Relaxed structures from a DFT study of interstitial H in amorphous InGaZnO4 (cooled at 270 K/ps)

They can include metastable forms and reference structures, such as a clean host or a free molecule. Learned potentials proposed many of the starting structures, and made any amorphous part.

A periodic cell (Ga24HIn24O96Zn24, charge +1), relaxed in r2SCAN:
169
Lattice="12.8664 0 0 0 12.8664 0 0 0 12.8664" pbc="T T T"
In 1.019 0.553 0.008
O 0.569 6.325 0.018
Zn 2.379 5.645 0.101
O 3.912 6.822 0.142
O 6.682 6.88 0.46
Zn 9.663 10.74 0.635
O 9.729 6.734 0.664
O 11.674 4.333 0.876
Ga 3.315 8.816 0.901
Zn 10.66 0.598 1.14
Zn 8.943 3.041 1.074
Zn 8.086 8.111 1.143
O 3.891 10.676 1.11
O 5.098 1.169 1.184
O 8.16 11.758 1.221
Zn 3.839 12.58 1.197
In 3.546 2.678 1.394
Ga 0.246 3.267 1.39
O 5.223 4.037 1.418
O 2.021 4.195 1.441
O 12.471 1.442 1.491
In 0.239 10.051 1.513
O 7.843 1.609 1.742
O 2.318 0.975 1.78
Ga 10.617 5.587 1.798
Zn 5.174 6.39 1.899
O 1.729 8.629 1.911
O 11.018 9.959 2.058
Zn 6.181 2.345 2.285
O 4.456 8.316 2.292
O 9.219 4.478 2.376
Zn 7.89 12.672 2.869
O 10.211 0.174 2.957
O 8.263 8.517 3.018
In 4.873 10.276 3.035
O 11.186 6.745 3.111
O 0.412 11.62 3.062
In 0.793 0.912 3.246
O 3.739 5.826 3.206
Ga 2.209 4.65 3.283
Zn 11.326 11.537 3.304
O 0.511 3.336 3.363
O 6.598 6.273 3.401
O 5.958 11.965 3.448
Ga 7.83 4.864 3.504
In 10.256 8.659 3.564
O 1.245 6.14 3.735
In 2.699 7.765 3.68
O 3.412 3.211 3.812
O 6.6 3.445 3.781
Zn 4.958 4.617 4.128
Ga 6.976 7.934 4.238
O 3.143 10.097 4.304
Ga 12.491 6.655 4.427
Zn 1.655 11.195 4.573
O 8.025 0.57 4.668
O 5.73 9.186 4.665
In 10.071 1.158 4.797
O 10.683 10.476 4.758
O 2.16 0.452 4.854
O 12.268 1.28 4.87
Ga 12.293 3.334 4.916
O 0.156 8.394 4.884
O 10.434 3.191 5.011
Zn 3.67 1.705 5.114
Zn 7.131 2.262 5.211
O 8.322 5.034 5.229
In 6.272 12.13 5.491
H 1.769 3.003 5.599
O 12.248 5.154 5.565
O 10.573 7.99 5.571
O 5.507 1.252 5.739
O 3.073 7.696 5.731
O 5.51 4.929 5.987
O 7.591 7.575 5.982
Ga 11.796 9.563 6.031
O 0.386 11.314 6.129
Zn 9.509 11.315 6.126
O 1.033 2.902 6.225
In 4.143 9.451 6.172
O 7.714 10.845 6.182
In 0.726 0.578 6.428
Ga 9.42 4.053 6.414
Ga 7.058 5.846 6.532
Zn 1.367 7.842 6.493
O 9.925 0.331 6.781
O 8.202 2.685 6.796
Ga 9.504 7.3 6.855
O 4.749 11.46 6.868
O 3.568 2.567 6.972
Ga 4.522 4.232 7.333
Ga 12.265 5.258 7.443
O 0.09 9.072 7.446
O 10.8 10.608 7.428
O 8.722 5.647 7.478
In 7.339 9.396 7.541
O 10.8 3.951 7.695
In 5.397 1.465 7.838
O 0.732 6.551 7.813
O 5.417 8.827 7.773
O 2.719 9.915 7.786
Ga 1.014 10.708 7.841
Ga 8.746 1.301 7.901
Ga 1.966 3.221 7.997
O 11.008 6.618 7.993
O 1.937 12.487 8.042
O 2.973 4.79 8.054
Zn 11.192 12.434 8.137
O 12.43 1.155 8.187
O 9.013 8.413 8.211
O 7.203 0.416 8.31
O 6.157 6.092 8.31
Ga 3.699 11.637 8.46
O 5.614 3.41 8.603
O 0.311 3.997 8.573
Ga 11.615 2.787 8.896
Ga 5.285 7.561 9.043
In 12.198 7.972 9.058
Zn 9.79 10.152 9.119
O 4.558 0.283 9.239
O 9.756 1.775 9.376
In 1.999 6.004 9.373
Zn 1.118 0.574 9.523
Ga 6.558 4.719 9.492
In 9.608 5.836 9.457
O 3.568 7.333 9.55
O 7.801 10.332 9.503
O 2.184 2.217 9.574
O 0.768 10.477 9.701
O 8.275 4.272 9.803
In 2.567 9.142 9.845
Zn 6.921 12.011 9.762
O 10.67 11.895 9.913
O 3.689 10.821 10.171
O 0.989 7.687 10.3
O 11.023 9.172 10.289
O 11.532 3.054 10.726
O 11.327 6.215 10.731
O 5.938 8.136 10.693
O 8.676 7.07 10.884
Zn 7.752 8.901 10.881
O 0.025 0.267 11.029
In 10.844 0.821 11.043
Zn 8.57 2.77 10.966
O 5.652 5.252 11.041
O 1.83 4.851 11.095
Ga 2.272 3.067 11.191
In 12.21 10.919 11.215
In 4.775 0.834 11.251
O 6.664 1.997 11.421
O 6.279 12.228 11.535
In 12.45 4.714 11.687
Ga 5.425 6.9 11.933
In 10.486 7.913 11.919
Zn 2.784 11.061 11.929
O 3.904 2.778 12.002
O 2.449 8.999 12.111
O 3.047 0.105 12.153
Ga 0.857 7.947 12.153
In 5.926 3.683 12.39
Zn 8.246 5.907 12.398
O 9.47 1.548 12.475
O 0.951 2.701 12.465
O 8.044 4.052 12.568
O 12.293 9.018 12.587
O 8.845 9.217 12.57
O 10.954 12.012 12.703
O 0.936 11.297 12.838
In 7.471 0.42 12.863

A periodic cell (Ga24HIn24O96Zn24, charge +1), relaxed in HSE06:
169
Lattice="12.8664 0 0 0 12.8664 0 0 0 12.8664" pbc="T T T"
In 1.016 0.553 0.005
Zn 2.381 5.645 0.098
O 3.919 6.814 0.139
O 6.686 6.89 0.458
Zn 9.673 10.733 0.635
O 9.743 6.728 0.654
O 11.697 4.35 0.872
Ga 3.294 8.855 0.918
Zn 10.669 0.576 1.141
Zn 8.915 3.048 1.08
O 5.068 1.168 1.192
Zn 8.102 8.103 1.151
O 3.904 10.678 1.151
O 8.189 11.783 1.211
Zn 3.82 12.576 1.198
In 3.527 2.66 1.327
Ga 0.251 3.264 1.387
O 5.201 4.003 1.395
O 2.031 4.185 1.442
O 12.476 1.442 1.481
In 0.233 10.062 1.505
O 7.821 1.611 1.726
O 2.302 0.985 1.774
Ga 10.618 5.585 1.795
Zn 5.174 6.413 1.904
O 1.72 8.659 1.934
O 11.035 9.948 2.073
Zn 6.163 2.359 2.271
O 4.428 8.319 2.298
O 9.217 4.484 2.378
Zn 7.871 12.67 2.866
O 10.238 0.176 2.969
O 8.285 8.508 3.03
O 11.185 6.736 3.115
In 4.864 10.269 3.061
O 0.42 11.629 3.055
In 0.789 0.916 3.241
O 3.752 5.821 3.204
Ga 2.229 4.638 3.278
Zn 11.339 11.527 3.321
O 0.506 3.329 3.353
O 6.614 6.276 3.396
Ga 7.831 4.863 3.516
O 5.969 11.937 3.473
In 10.271 8.651 3.572
O 1.263 6.133 3.715
In 2.715 7.746 3.671
O 6.603 3.445 3.782
O 3.401 3.23 3.866
Zn 4.953 4.606 4.145
Ga 6.991 7.928 4.243
O 3.158 10.122 4.33
Ga 12.509 6.627 4.403
Zn 1.661 11.215 4.575
O 8.035 0.571 4.662
O 5.727 9.163 4.659
In 10.073 1.162 4.792
O 10.684 10.464 4.764
O 2.151 0.466 4.85
O 12.274 1.282 4.868
Ga 12.3 3.323 4.913
O 0.114 8.356 4.91
O 10.442 3.182 5.013
Zn 3.668 1.71 5.141
Zn 7.127 2.248 5.21
O 8.325 5.031 5.238
In 6.261 12.124 5.502
H 1.774 2.998 5.583
O 12.268 5.144 5.557
O 10.523 8.009 5.584
O 3.054 7.715 5.712
O 5.512 1.236 5.774
O 5.509 4.932 6.002
O 7.584 7.563 5.986
Ga 11.755 9.532 6.052
O 0.392 11.329 6.142
Zn 9.498 11.312 6.114
O 1.048 2.893 6.215
In 4.144 9.443 6.174
O 7.697 10.864 6.22
In 0.725 0.575 6.421
Ga 9.422 4.048 6.412
Ga 7.057 5.841 6.538
Zn 1.348 7.844 6.488
O 9.917 0.331 6.768
O 8.21 2.682 6.791
Ga 9.479 7.297 6.864
O 4.75 11.442 6.876
O 3.582 2.574 6.992
Ga 4.526 4.235 7.348
Ga 12.262 5.261 7.434
O 10.777 10.606 7.426
O 8.718 5.643 7.485
O 0.071 9.08 7.455
In 7.333 9.403 7.556
O 10.802 3.955 7.685
O 0.726 6.552 7.822
O 5.424 8.813 7.765
O 2.711 9.905 7.781
Ga 1.016 10.708 7.838
Ga 8.756 1.308 7.898
In 5.41 1.474 7.863
Ga 1.967 3.228 7.985
O 11.002 6.619 7.996
O 1.942 12.484 8.039
O 2.975 4.793 8.063
Zn 11.175 12.437 8.13
O 12.431 1.151 8.17
O 8.989 8.407 8.216
O 7.215 0.448 8.347
O 6.153 6.088 8.317
O 0.308 3.993 8.541
Ga 3.693 11.646 8.453
O 5.627 3.416 8.605
Ga 11.622 2.791 8.885
Ga 5.281 7.557 9.042
In 12.198 7.964 9.056
Zn 9.794 10.144 9.121
O 4.561 0.286 9.244
O 9.785 1.775 9.361
In 2.002 6.012 9.369
Zn 1.105 0.58 9.509
Ga 6.568 4.724 9.496
In 9.607 5.847 9.457
O 3.56 7.343 9.537
O 7.805 10.329 9.51
O 2.164 2.224 9.559
O 0.773 10.493 9.703
O 8.284 4.285 9.818
In 2.564 9.145 9.83
Zn 6.94 12.012 9.772
O 10.682 11.901 9.915
O 3.679 10.817 10.154
O 0.994 7.701 10.288
O 11.033 9.163 10.283
O 11.563 3.062 10.715
O 11.322 6.217 10.732
O 5.936 8.12 10.691
O 8.688 7.069 10.885
Zn 7.747 8.894 10.888
O 0.024 0.277 11.032
In 10.852 0.825 11.034
Zn 8.566 2.776 10.976
O 5.668 5.25 11.048
O 1.81 4.847 11.075
Ga 2.26 3.067 11.171
In 12.208 10.925 11.205
In 4.779 0.821 11.256
O 6.656 1.996 11.434
O 6.292 12.245 11.542
In 12.445 4.729 11.682
Ga 5.426 6.897 11.939
In 10.487 7.913 11.912
Zn 2.753 11.069 11.893
O 3.899 2.77 11.968
Ga 0.855 7.962 12.137
O 2.45 9.005 12.118
O 3.05 0.1 12.155
In 5.921 3.679 12.38
Zn 8.245 5.911 12.402
O 9.472 1.541 12.455
O 0.979 2.691 12.474
O 8.029 4.056 12.571
O 12.292 9.023 12.579
O 8.857 9.208 12.573
O 10.961 12.004 12.694
O 0.928 11.304 12.835
In 7.489 0.425 12.857
O 0.584 6.337 12.857

A periodic cell (Ga24HIn24O96Zn24, charge -1), relaxed in r2SCAN:
169
Lattice="12.8664 0 0 0 12.8664 0 0 0 12.8664" pbc="T T T"
In 7.435 0.422 0.034
In 1.037 0.494 0.023
O 0.603 6.283 0.05
Zn 2.418 5.618 0.12
O 3.946 6.813 0.142
O 6.733 6.877 0.468
Zn 9.63 10.755 0.608
O 9.776 6.699 0.693
O 11.725 4.283 0.929
Ga 3.338 8.776 0.86
Zn 10.723 0.631 1.117
O 5.169 1.147 1.134
Zn 8.989 3.007 1.068
O 3.892 10.648 1.07
Zn 8.185 8.089 1.19
O 8.109 11.735 1.226
Zn 3.899 12.56 1.184
In 3.597 2.649 1.372
O 5.269 4.023 1.396
O 2.067 4.153 1.438
O 12.546 1.413 1.509
Ga 0.3 3.219 1.451
In 0.195 9.99 1.554
O 2.392 0.948 1.744
O 7.846 1.613 1.758
Ga 10.663 5.55 1.833
Zn 5.253 6.379 1.904
O 1.752 8.579 1.861
O 10.948 10.02 1.973
Zn 6.199 2.353 2.303
O 4.494 8.305 2.257
O 9.262 4.434 2.386
O 10.174 0.25 2.901
O 0.385 11.693 2.911
Zn 8.006 12.695 2.876
In 4.813 10.268 3.043
O 8.405 8.479 3.057
O 3.802 5.802 3.194
O 11.236 6.643 3.197
In 0.928 0.855 3.276
Ga 2.268 4.563 3.294
Zn 11.306 11.583 3.255
O 0.604 3.29 3.415
O 6.667 6.276 3.411
O 5.893 11.96 3.43
Ga 7.892 4.857 3.522
O 1.3 6.085 3.638
In 2.776 7.699 3.607
In 10.471 8.722 3.576
O 3.557 3.198 3.712
O 6.662 3.441 3.801
Zn 5.03 4.615 4.138
Ga 7.061 7.966 4.235
O 12.602 9.342 4.235
O 3.043 10.003 4.262
Zn 1.236 10.659 4.413
Ga 12.565 6.364 4.451
O 5.715 9.148 4.636
O 8.051 0.548 4.694
O 2.276 0.5 4.841
In 10.132 1.1 4.822
O 12.305 1.162 4.828
O 10.421 10.802 4.751
Zn 3.623 1.827 5.142
Ga 12.476 3.137 5.098
Zn 7.178 2.249 5.249
O 10.547 3.099 5.187
O 8.406 5.026 5.241
H 12.811 7.452 5.519
In 6.18 12.155 5.464
O 10.502 8.234 5.615
O 5.526 1.28 5.749
O 12.344 4.957 5.665
O 3.033 7.657 5.679
Ga 11.682 9.851 5.909
O 5.565 4.937 6.001
O 7.596 7.594 5.996
In 4.094 9.434 6.139
O 0.336 11.406 6.127
Zn 9.345 11.448 6.203
O 7.575 10.908 6.285
In 0.86 0.582 6.403
O 0.984 2.701 6.375
Zn 1.347 7.725 6.444
Ga 9.488 4.043 6.46
Ga 7.125 5.851 6.526
O 4.669 11.436 6.843
O 9.883 0.415 6.864
O 8.182 2.756 6.865
Ga 9.549 7.392 6.889
O 3.65 2.609 6.986
O 0.071 9.091 7.165
Ga 4.552 4.281 7.36
O 10.751 10.681 7.436
Ga 12.281 5.326 7.5
O 8.783 5.704 7.474
In 7.285 9.389 7.567
Ga 1.002 10.677 7.749
In 5.369 1.493 7.848
O 5.359 8.805 7.765
O 2.686 9.85 7.764
Ga 1.956 3.236 7.87
O 10.774 4.038 7.889
O 0.747 6.62 7.889
Ga 8.704 1.364 7.975
O 2.949 4.837 7.971
O 11.051 6.724 8.023
O 1.913 12.424 8.09
Zn 11.188 12.474 8.144
O 8.973 8.458 8.246
O 7.161 0.451 8.335
O 12.402 1.162 8.271
O 6.169 6.098 8.305
Ga 3.67 11.616 8.454
O 5.596 3.435 8.661
O 0.36 4.114 8.652
Ga 11.771 2.836 8.918
Ga 5.262 7.543 9.046
In 12.29 8.189 8.957
Zn 9.766 10.176 9.131
O 4.534 0.263 9.229
In 1.972 5.937 9.406
Zn 1.109 0.617 9.514
O 9.61 1.736 9.525
O 2.176 2.255 9.512
Ga 6.582 4.742 9.499
In 9.689 5.775 9.451
O 7.77 10.339 9.531
O 3.554 7.282 9.565
O 0.613 10.252 9.567
O 8.281 4.282 9.809
In 2.531 9.082 9.823
Zn 6.93 12.034 9.767
O 10.678 11.878 9.922
O 3.605 10.789 10.153
O 0.951 7.628 10.324
O 10.997 9.147 10.287
O 11.604 2.968 10.742
O 5.947 8.124 10.685
O 11.293 6.079 10.834
O 8.699 7.033 10.869
Zn 7.784 8.866 10.873
O 0.062 0.199 11.028
In 10.861 0.812 11.043
Zn 8.559 2.739 10.952
O 1.888 4.82 11.143
O 5.671 5.255 11.053
In 4.778 0.812 11.238
Ga 2.29 3.026 11.167
In 12.2 10.89 11.219
O 6.678 1.971 11.419
O 6.272 12.214 11.541
In 12.487 4.643 11.745
Ga 5.47 6.896 11.947
In 10.509 7.854 11.899
O 3.932 2.746 11.973
Zn 2.787 11.016 11.956
O 3.06 0.065 12.141
O 2.46 8.953 12.077
Ga 0.86 7.904 12.169
In 5.959 3.665 12.372
Zn 8.293 5.885 12.397
O 9.518 1.549 12.534
O 0.987 2.659 12.46
O 8.072 4.03 12.565
O 12.289 8.962 12.598
O 8.865 9.18 12.56
O 10.952 12.02 12.68
O 0.928 11.223 12.822

A periodic cell (Ga24HIn24O96Zn24, charge -1), relaxed in HSE06:
169
Lattice="12.8664 0 0 0 12.8664 0 0 0 12.8664" pbc="T T T"
In 1.095 0.485 0.017
O 0.609 6.281 0.023
In 7.391 0.432 0.067
Zn 2.416 5.605 0.105
O 3.942 6.811 0.142
O 6.727 6.881 0.472
Zn 9.635 10.755 0.606
O 9.788 6.7 0.679
O 11.755 4.286 0.927
Ga 3.295 8.749 0.869
Zn 9.02 3.03 1.039
Zn 10.794 0.625 1.091
O 5.216 1.143 1.104
O 3.87 10.613 1.058
Zn 8.192 8.083 1.195
O 8.134 11.772 1.243
In 3.61 2.621 1.329
Zn 3.969 12.537 1.265
Ga 0.33 3.211 1.438
O 5.27 3.984 1.375
O 2.097 4.134 1.429
O 12.606 1.401 1.498
In 0.192 10.007 1.519
O 7.876 1.646 1.741
O 2.435 0.933 1.76
Ga 10.677 5.555 1.823
Zn 5.25 6.386 1.92
O 1.718 8.586 1.882
O 10.962 10.011 1.979
Zn 6.221 2.37 2.295
O 4.434 8.277 2.278
O 9.271 4.45 2.378
Zn 8.235 12.792 2.835
O 10.276 0.283 2.904
O 0.403 11.682 2.91
O 8.411 8.473 3.063
In 4.703 10.216 3.074
O 3.814 5.781 3.207
O 11.251 6.644 3.185
In 0.953 0.839 3.272
Ga 2.297 4.533 3.283
Zn 11.331 11.546 3.289
O 0.63 3.278 3.405
O 6.682 6.273 3.409
O 5.551 12.005 3.441
Ga 7.91 4.857 3.532
O 1.312 6.049 3.626
In 2.756 7.657 3.626
In 10.472 8.718 3.583
O 3.582 3.182 3.715
O 6.692 3.436 3.812
Zn 5.045 4.594 4.151
Ga 7.059 7.966 4.234
O 12.522 9.393 4.277
O 2.978 9.933 4.303
Ga 12.578 6.342 4.433
Zn 1.19 10.643 4.44
O 5.705 9.15 4.63
O 8.102 0.532 4.654
O 2.274 0.501 4.849
In 10.18 1.117 4.838
O 12.333 1.167 4.827
O 10.354 10.814 4.75
Zn 3.632 1.818 5.15
Ga 12.511 3.138 5.093
Zn 7.197 2.2 5.241
O 10.578 3.107 5.183
O 8.431 5.047 5.243
H 12.825 7.5 5.433
In 6.065 12.109 5.41
O 10.473 8.229 5.617
O 12.364 4.959 5.662
O 3.016 7.624 5.693
O 5.552 1.247 5.783
Ga 11.605 9.856 5.936
O 5.573 4.938 6.012
O 7.578 7.594 5.993
In 4.066 9.393 6.162
O 0.307 11.425 6.163
Zn 9.271 11.5 6.17
O 7.494 10.972 6.313
In 0.872 0.579 6.404
O 1.006 2.69 6.373
Ga 9.498 4.047 6.447
Ga 7.125 5.855 6.529
Zn 1.321 7.745 6.457
O 8.2 2.758 6.845
O 4.611 11.399 6.842
O 9.87 0.44 6.859
Ga 9.526 7.393 6.894
O 3.675 2.61 6.991
O 0.016 9.099 7.179
Ga 4.561 4.278 7.368
O 10.675 10.708 7.419
Ga 12.274 5.326 7.496
O 8.771 5.71 7.481
In 7.272 9.417 7.561
O 5.366 8.797 7.764
O 2.642 9.807 7.766
Ga 0.983 10.67 7.757
In 5.39 1.494 7.867
Ga 1.962 3.237 7.868
O 10.776 4.045 7.875
O 0.732 6.619 7.887
Ga 8.72 1.398 7.987
O 2.961 4.826 7.987
O 11.035 6.723 8.029
O 1.907 12.412 8.096
Zn 11.166 12.486 8.132
O 8.941 8.472 8.228
O 12.398 1.169 8.264
O 6.155 6.097 8.315
O 7.186 0.515 8.415
Ga 3.652 11.62 8.46
O 0.358 4.112 8.626
O 5.613 3.437 8.658
Ga 11.768 2.844 8.913
Ga 5.25 7.543 9.049
In 12.271 8.179 8.959
Zn 9.761 10.183 9.129
O 4.542 0.259 9.229
In 1.972 5.945 9.389
Zn 1.092 0.627 9.504
O 9.664 1.774 9.514
O 2.171 2.256 9.502
Ga 6.584 4.749 9.502
In 9.677 5.788 9.452
O 7.767 10.342 9.532
O 3.537 7.296 9.555
O 0.601 10.259 9.574
O 8.282 4.295 9.818
In 2.508 9.086 9.826
Zn 6.958 12.043 9.792
O 10.694 11.9 9.923
O 3.587 10.78 10.144
O 0.936 7.628 10.306
O 10.989 9.148 10.276
O 11.653 2.985 10.739
O 5.934 8.11 10.69
O 11.27 6.085 10.84
O 8.696 7.042 10.866
Zn 7.766 8.868 10.875
O 0.073 0.212 11.043
In 10.886 0.826 11.039
Zn 8.57 2.739 10.954
O 1.876 4.818 11.118
O 5.682 5.249 11.065
In 4.782 0.798 11.24
Ga 2.294 3.031 11.151
In 12.206 10.907 11.209
O 6.694 1.962 11.433
O 6.277 12.221 11.558
In 12.479 4.665 11.738
O 3.943 2.737 11.945
In 10.493 7.868 11.888
Ga 5.467 6.889 11.956
Zn 2.833 11 11.99
Ga 0.836 7.903 12.146
O 2.438 8.931 12.078
O 3.102 0.047 12.173
In 5.97 3.653 12.36
Zn 8.292 5.894 12.399
O 9.573 1.565 12.532
O 1.04 2.637 12.468
O 8.068 4.039 12.557
O 12.276 8.964 12.58
O 8.858 9.181 12.565
O 10.961 12.002 12.669
O 0.932 11.225 12.808

A periodic cell (Ga24HIn24O96Zn24, charge -1), relaxed in r2SCAN:
169
Lattice="12.8664 0 0 0 12.8664 0 0 0 12.8664" pbc="T T T"
In 0.986 0.523 0.03
O 0.546 6.322 0.032
Zn 2.353 5.631 0.135
O 3.895 6.804 0.148
O 6.678 6.834 0.359
O 9.712 6.694 0.598
Zn 9.658 10.661 0.665
O 11.653 4.332 0.896
Ga 3.301 8.818 0.932
Zn 8.953 3.045 1.034
Zn 8.023 8.112 0.997
O 3.921 10.658 1.133
Zn 10.613 0.532 1.171
O 5.029 1.168 1.188
O 8.219 11.791 1.204
Zn 3.788 12.558 1.231
In 3.492 2.683 1.429
Ga 0.201 3.248 1.429
O 5.151 4.072 1.384
O 12.421 1.422 1.495
O 1.958 4.195 1.468
In 0.16 10.018 1.531
O 7.806 1.634 1.696
O 2.269 0.951 1.786
Ga 10.603 5.618 1.807
Zn 5.119 6.355 1.921
O 1.697 8.626 1.89
O 10.954 9.909 2.108
Zn 6.13 2.28 2.294
O 4.43 8.288 2.319
O 9.221 4.461 2.361
O 8.111 8.756 2.741
Zn 7.932 12.724 2.863
O 10.147 0.138 3.006
In 4.973 10.229 3.036
O 11.134 6.78 3.13
O 0.376 11.586 3.058
In 0.739 0.897 3.262
Ga 2.126 4.628 3.333
O 3.68 5.806 3.264
O 6.654 6.31 3.275
Zn 11.278 11.497 3.327
O 0.475 3.29 3.399
Ga 7.789 4.853 3.44
O 6.014 11.964 3.411
O 3.38 3.172 3.731
O 6.532 3.46 3.694
In 2.567 7.787 3.723
In 10.036 8.614 3.662
O 1.154 6.116 3.774
Zn 4.876 4.556 4.148
Ga 7.084 7.955 4.135
O 3.233 10.133 4.309
Ga 12.424 6.769 4.525
Zn 1.723 11.223 4.522
O 7.968 0.756 4.64
O 5.852 9.2 4.698
O 2.139 0.406 4.828
In 10.033 1.187 4.847
O 12.201 1.156 4.849
O 0.515 8.48 4.771
O 10.723 10.389 4.798
Ga 12.406 3.311 5.081
O 8.628 7.902 5.143
Zn 3.5 1.803 5.159
O 10.518 3.178 5.206
O 8.208 4.878 5.2
Zn 7.022 2.443 5.287
In 6.306 12.245 5.442
O 12.252 5.172 5.629
O 11.137 7.87 5.617
O 5.44 1.289 5.726
O 3.193 7.675 5.735
H 6.368 7.104 5.872
Ga 12.073 9.611 5.909
O 5.539 4.503 6
In 4.214 9.455 6.145
O 0.452 11.295 6.091
O 7.776 11.018 6.174
Zn 9.622 11.238 6.195
O 0.894 2.752 6.311
In 0.702 0.612 6.421
Ga 6.94 5.774 6.423
Ga 9.387 4.093 6.45
Zn 1.499 7.792 6.514
Ga 9.627 7.431 6.675
O 9.878 0.331 6.827
O 8.17 2.725 6.873
O 4.882 11.442 6.938
O 3.5 2.477 7.033
O 8.668 5.836 7.331
Ga 4.462 4.141 7.404
O 0.245 9.08 7.397
Ga 12.213 5.341 7.473
O 10.976 10.646 7.462
In 7.277 9.646 7.555
O 5.486 8.763 7.73
In 5.305 1.397 7.827
O 0.724 6.594 7.823
O 2.796 9.953 7.795
Ga 1.065 10.732 7.84
Ga 8.694 1.304 7.93
Ga 1.836 3.211 7.872
O 10.655 4.092 7.892
O 9 8.615 7.929
O 2.874 4.781 7.952
O 10.979 6.724 8.021
O 1.914 12.485 8.061
Zn 11.184 12.468 8.179
O 7.146 0.416 8.328
O 12.357 1.184 8.266
O 5.984 5.922 8.254
Ga 3.724 11.595 8.492
O 0.245 4.097 8.62
O 5.473 3.292 8.734
Ga 11.625 2.849 8.922
Ga 5.27 7.476 8.969
In 12.256 8.072 8.996
Zn 9.816 10.158 9.069
O 4.521 0.245 9.291
In 9.593 5.786 9.342
In 1.958 5.941 9.371
Zn 1.089 0.611 9.522
O 9.637 1.755 9.46
O 2.084 2.275 9.537
Ga 6.466 4.637 9.489
O 3.534 7.297 9.462
O 7.8 10.369 9.519
O 8.206 4.279 9.729
O 0.749 10.403 9.693
Zn 6.902 12.051 9.798
In 2.568 9.099 9.851
O 10.639 11.889 9.947
O 11.011 9.153 10.245
O 3.689 10.77 10.207
O 0.977 7.652 10.313
O 5.913 8.069 10.622
O 11.27 6.128 10.736
O 11.53 3.002 10.755
O 8.664 7.056 10.766
Zn 7.729 8.864 10.818
Zn 8.526 2.76 10.899
O 0.024 0.225 11.036
O 5.582 5.204 11.035
In 10.845 0.825 11.058
O 1.821 4.842 11.126
Ga 2.238 3.048 11.183
In 12.192 10.902 11.223
In 4.75 0.825 11.298
O 6.646 1.98 11.433
O 6.262 12.217 11.568
In 12.422 4.696 11.714
In 10.477 7.859 11.847
Ga 5.383 6.863 11.899
Zn 2.759 11.031 11.944
O 3.867 2.747 11.997
O 2.453 8.971 12.118
O 3.019 0.069 12.171
Ga 0.846 7.939 12.164
Zn 8.246 5.888 12.299
In 5.909 3.666 12.407
O 9.496 1.525 12.519
O 0.933 2.678 12.482
O 8.048 4.029 12.499
O 8.859 9.208 12.455
O 12.262 8.998 12.567
O 10.966 11.962 12.734
In 7.51 0.416 12.839
O 0.922 11.257 12.859
